Relaxed point defects in HfZr5C4 (C2/m)

Each is one defect in a periodic cell, named by the atoms that it adds and removes. Nearby atoms may have rearranged, and its site needn't be the most stable one. Unless it was free, the lattice is the bulk crystal's, which may come from another functional.

One interstitial Ne atom (C32Hf8NeZr40), relaxed in r2SCAN with the lattice free:
81
Lattice="1.6084 -6.6713 -6.4988 0 -13.3426 0 -14.4264 -26.6852 0.0056" pbc="T T T"
C -10.532 -40.029 -5.933
C -10.532 -36.691 -5.933
C -10.531 -33.34 -5.921
C -10.531 -30.037 -5.921
C -3.31 -25.017 -5.926
C -3.31 -21.684 -5.935
C -3.311 -18.346 -5.944
C -3.31 -15.008 -5.935
Zr -8.183 -33.427 -5.62
Zr -8.183 -29.951 -5.62
Zr -1.008 -18.346 -5.555
Zr -8.215 -36.7 -5.518
Zr -8.215 -26.678 -5.518
Zr -0.994 -21.684 -5.544
Zr -0.994 -15.008 -5.544
Zr -0.993 -11.675 -5.537
C -13.186 -41.694 -4.88
C -13.18 -38.36 -4.886
C -13.186 -35.026 -4.88
C -5.972 -30.028 -4.883
C -5.963 -26.684 -4.88
C -5.963 -23.35 -4.88
C -5.972 -20.006 -4.883
C 1.203 -18.346 -4.915
Zr -10.978 -38.36 -4.455
Zr -11.125 -31.689 -4.459
Zr -3.741 -20.021 -4.451
Zr -3.741 -16.671 -4.451
Zr -10.972 -35.013 -4.446
Zr -10.972 -28.365 -4.446
Zr -3.76 -26.682 -4.449
Zr -3.76 -23.352 -4.449
Ne -8.509 -31.689 -3.819
Zr -13.608 -40.027 -3.263
Zr -13.608 -36.693 -3.263
Zr -6.38 -28.362 -3.259
Zr -6.377 -25.017 -3.26
Zr -6.38 -21.672 -3.259
Zr 0.782 -16.669 -3.264
Zr 0.782 -6.68 -3.264
Zr -6.111 -18.346 -3.187
Zr -9.013 -26.672 -2.1
Zr -9.013 -23.363 -2.1
Zr -1.826 -18.346 -2.08
Zr -1.813 -15.012 -2.086
Zr -1.816 -11.675 -2.092
Zr -1.813 -8.337 -2.086
Zr -9.046 -29.944 -1.995
Zr -9.046 -20.091 -1.995
C 0.394 -11.675 -1.651
C 0.389 -5.003 -1.653
C -6.811 -26.685 -1.644
C -6.811 -23.35 -1.644
C -6.825 -20.004 -1.648
C -6.825 -16.688 -1.648
C 0.392 -15.011 -1.641
C 0.392 -8.339 -1.641
Zr -11.805 -35.019 -0.989
Zr -11.784 -31.689 -0.998
Zr -11.805 -28.358 -0.989
Zr -11.799 -25.017 -0.975
Zr -4.564 -20.021 -0.978
Zr -4.564 -16.671 -0.978
Zr -4.576 -13.344 -0.989
Zr -4.576 -10.006 -0.989
C -9.464 -31.689 -0.587
C -9.467 -28.347 -0.583
C -9.469 -25.017 -0.586
C -9.467 -21.687 -0.583
C -2.259 -16.679 -0.591
C -2.262 -13.344 -0.604
C -2.262 -10.006 -0.604
C -2.259 -6.671 -0.591
Hf -14.411 -33.356 -0.011
Hf -14.411 -30.022 -0.011
Hf -7.185 -25.017 -0.012
Hf -7.177 -21.685 -0.008
Hf -7.192 -18.346 -0.01
Hf -7.177 -15.007 -0.008
Hf 0.001 -13.353 -0.033
Hf 0.001 -9.997 -0.033
